Relaxed point defects in BeSi2Ni3 (P-3m1)

Each is one defect in a periodic cell, named by the atoms that it adds and removes. Nearby atoms may have rearranged, and its site needn't be the most stable one. Unless it was free, the lattice is the bulk crystal's, which may come from another functional.

One interstitial H atom (Be8HNi24Si16), relaxed in PBEsol with the lattice free:
49
Lattice="7.6919 0 0 0 -0.07 -9.5097 11.5379 6.6573 -9.4606" pbc="T T T"
Si 7.684 4.354 -15.698
Si 11.544 4.354 -15.698
Ni 9.614 5.45 -15.107
Ni 13.46 5.487 -15.065
Be 13.46 3.269 -14.239
Be 15.399 6.621 -14.219
Be 19.214 6.621 -14.219
Ni 11.529 4.415 -13.362
Ni 15.393 4.415 -13.362
Si 13.46 5.514 -12.761
Si 17.307 5.545 -12.766
Ni 5.768 3.24 -11.87
Ni 9.615 3.288 -11.888
Ni 11.547 6.634 -11.83
Ni 15.374 6.633 -11.829
Si 1.923 1.038 -11.046
Si 5.769 1.018 -10.973
Si 7.718 4.349 -10.957
Si 11.512 4.348 -10.956
Ni 3.826 2.103 -10.361
Ni 7.711 2.104 -10.362
Ni 13.461 5.37 -10.409
Ni 9.615 5.5 -10.352
Be 5.769 3.257 -9.484
Be 9.614 3.329 -9.494
H 13.444 6.656 -9.464
Be 15.433 6.656 -9.464
Be 19.178 6.656 -9.464
Ni 5.769 1.086 -8.625
Ni 9.615 1.215 -8.568
Ni 11.557 4.482 -8.615
Ni 15.364 4.483 -8.617
Si 7.666 2.238 -8.021
Si 11.564 2.237 -8.02
Si 17.306 5.568 -8.004
Si 13.461 5.548 -7.932
Ni 0.009 -0.048 -7.147
Ni 3.836 -0.047 -7.148
Ni 5.769 3.298 -7.089
Ni 9.614 3.346 -7.107
Si 5.769 1.041 -6.211
Si 1.923 1.072 -6.217
Ni 3.855 2.17 -5.615
Ni 7.683 2.171 -5.615
Be 9.614 3.316 -4.738
Ni 5.768 1.135 -3.87
Ni 9.614 1.099 -3.912
Si 7.699 2.232 -3.28
Si 11.53 2.231 -3.279
